Relaxed structures from a DFT study of SiCl2 adsorbed on Ru(0001)

They can include metastable forms and reference structures, such as a clean host or a free molecule. Learned potentials proposed many of the starting structures, and made any amorphous part.

A slab (Cl2Ru64Si), relaxed in rev-vdW-DF2 with the first 32 atoms held:
67
Lattice="10.8425 0 0 -5.4212 9.3898 0 0 0 22.5" pbc="T T F"
Ru 0 1.565 6
Ru 2.711 1.565 6
Ru 5.421 1.565 6
Ru 8.132 1.565 6
Ru -1.355 3.912 6
Ru 1.355 3.912 6
Ru 4.066 3.912 6
Ru 6.777 3.912 6
Ru -2.711 6.26 6
Ru 0 6.26 6
Ru 2.711 6.26 6
Ru 5.421 6.26 6
Ru -4.066 8.607 6
Ru -1.355 8.607 6
Ru 1.355 8.607 6
Ru 4.066 8.607 6
Ru 1.355 0.783 8.138
Ru 4.066 0.783 8.138
Ru 6.777 0.783 8.138
Ru 9.487 0.783 8.138
Ru 0 3.13 8.138
Ru 2.711 3.13 8.138
Ru 5.421 3.13 8.138
Ru 8.132 3.13 8.138
Ru -1.355 5.477 8.138
Ru 1.355 5.477 8.138
Ru 4.066 5.477 8.138
Ru 6.777 5.477 8.138
Ru -2.711 7.825 8.138
Ru 0 7.825 8.138
Ru 2.711 7.825 8.138
Ru 5.421 7.825 8.138
Ru -1.355 3.912 10.242
Ru 4.078 3.915 10.245
Ru 0.012 1.558 10.258
Ru 2.71 1.558 10.256
Ru 5.428 1.564 10.267
Ru 8.139 1.563 10.266
Ru 1.361 3.904 10.274
Ru 6.785 3.908 10.273
Ru -2.706 6.26 10.278
Ru 0.005 6.254 10.279
Ru 2.719 6.254 10.279
Ru 5.429 6.259 10.275
Ru -4.059 8.595 10.276
Ru -1.345 8.599 10.276
Ru 1.362 8.601 10.266
Ru 4.069 8.602 10.275
Ru 1.359 0.762 12.339
Ru 4.072 0.784 12.33
Ru 6.778 0.782 12.331
Ru 9.486 0.784 12.332
Ru 5.419 3.124 12.331
Ru 8.139 3.125 12.331
Ru -1.376 5.482 12.327
Ru 4.097 5.483 12.328
Ru 6.779 5.469 12.332
Ru -2.7 7.825 12.334
Ru -0.012 7.842 12.328
Ru 2.729 7.845 12.328
Ru 5.419 7.824 12.334
Ru -0.06 3.101 12.369
Ru 2.777 3.102 12.366
Ru 1.358 5.511 12.382
Si 1.361 3.304 14.233
Cl 1.356 5.444 14.882
Cl 1.365 2.35 16.071

A slab (Cl2Ru64Si), relaxed in rev-vdW-DF2 with the first 32 atoms held:
67
Lattice="10.8425 0 0 -5.4212 9.3898 0 0 0 22.5" pbc="T T F"
Ru 0 1.565 6
Ru 2.711 1.565 6
Ru 5.421 1.565 6
Ru 8.132 1.565 6
Ru -1.355 3.912 6
Ru 1.355 3.912 6
Ru 4.066 3.912 6
Ru 6.777 3.912 6
Ru -2.711 6.26 6
Ru 0 6.26 6
Ru 2.711 6.26 6
Ru 5.421 6.26 6
Ru -4.066 8.607 6
Ru -1.355 8.607 6
Ru 1.355 8.607 6
Ru 4.066 8.607 6
Ru 1.355 0.783 8.138
Ru 4.066 0.783 8.138
Ru 6.777 0.783 8.138
Ru 9.487 0.783 8.138
Ru 0 3.13 8.138
Ru 2.711 3.13 8.138
Ru 5.421 3.13 8.138
Ru 8.132 3.13 8.138
Ru -1.355 5.477 8.138
Ru 1.355 5.477 8.138
Ru 4.066 5.477 8.138
Ru 6.777 5.477 8.138
Ru -2.711 7.825 8.138
Ru 0 7.825 8.138
Ru 2.711 7.825 8.138
Ru 5.421 7.825 8.138
Ru 0.008 1.561 10.26
Ru 2.721 1.552 10.253
Ru 5.419 1.565 10.276
Ru 8.138 1.563 10.26
Ru -1.351 3.905 10.274
Ru 1.356 3.914 10.252
Ru 4.073 3.909 10.291
Ru 6.78 3.916 10.273
Ru 2.716 6.248 10.275
Ru -2.707 6.255 10.275
Ru 0.009 6.258 10.275
Ru 5.433 6.251 10.271
Ru -4.063 8.604 10.273
Ru -1.345 8.603 10.274
Ru 1.365 8.605 10.275
Ru 4.075 8.6 10.26
Ru 4.059 0.742 12.328
Ru 1.351 0.776 12.326
Ru 6.787 0.759 12.318
Ru 9.488 0.781 12.326
Ru -0.001 3.126 12.324
Ru 8.163 3.136 12.32
Ru -1.353 5.47 12.327
Ru 1.325 5.483 12.328
Ru 6.821 5.502 12.33
Ru -2.711 7.825 12.328
Ru 0.012 7.829 12.329
Ru 2.7 7.84 12.319
Ru 5.446 7.847 12.322
Ru 2.628 3.079 12.373
Ru 5.513 3.09 12.415
Ru 4.08 5.576 12.418
Si 3.857 3.785 14.153
Cl 5.664 2.895 14.994
Cl 4.001 5.783 15.009

A slab (Cl2Ru64Si), relaxed in rev-vdW-DF2 with the first 32 atoms held:
67
Lattice="10.8425 0 0 -5.4212 9.3898 0 0 0 22.5" pbc="T T F"
Ru 0 1.565 6
Ru 2.711 1.565 6
Ru 5.421 1.565 6
Ru 8.132 1.565 6
Ru -1.355 3.912 6
Ru 1.355 3.912 6
Ru 4.066 3.912 6
Ru 6.777 3.912 6
Ru -2.711 6.26 6
Ru 0 6.26 6
Ru 2.711 6.26 6
Ru 5.421 6.26 6
Ru -4.066 8.607 6
Ru -1.355 8.607 6
Ru 1.355 8.607 6
Ru 4.066 8.607 6
Ru 1.355 0.783 8.138
Ru 4.066 0.783 8.138
Ru 6.777 0.783 8.138
Ru 9.487 0.783 8.138
Ru 0 3.13 8.138
Ru 2.711 3.13 8.138
Ru 5.421 3.13 8.138
Ru 8.132 3.13 8.138
Ru -1.355 5.477 8.138
Ru 1.355 5.477 8.138
Ru 4.066 5.477 8.138
Ru 6.777 5.477 8.138
Ru -2.711 7.825 8.138
Ru 0 7.825 8.138
Ru 2.711 7.825 8.138
Ru 5.421 7.825 8.138
Ru 2.709 1.573 10.232
Ru 0.009 6.245 10.235
Ru 0.001 1.557 10.279
Ru 5.428 1.561 10.268
Ru 8.149 1.567 10.274
Ru -1.354 3.907 10.277
Ru 1.363 3.908 10.27
Ru 4.074 3.905 10.275
Ru 6.783 3.907 10.269
Ru -2.699 6.26 10.275
Ru 2.715 6.26 10.274
Ru 5.43 6.258 10.271
Ru -4.054 8.604 10.276
Ru -1.348 8.604 10.267
Ru 1.362 8.605 10.266
Ru 4.072 8.604 10.27
Ru 1.357 0.779 12.329
Ru 9.519 0.781 12.33
Ru 0.005 3.129 12.33
Ru 2.717 3.131 12.329
Ru 5.411 3.154 12.334
Ru 8.151 3.156 12.33
Ru -1.353 5.473 12.33
Ru 1.362 5.48 12.327
Ru 4.071 5.48 12.332
Ru 6.782 5.476 12.334
Ru 2.729 7.798 12.333
Ru 5.425 7.828 12.335
Ru 4.038 0.812 12.362
Ru 6.804 0.794 12.372
Ru -2.725 7.813 12.351
Ru 0.017 7.781 12.365
Si -0.515 9.094 14.245
Cl 6.771 0.768 14.89
Cl -1.356 8.618 16.075
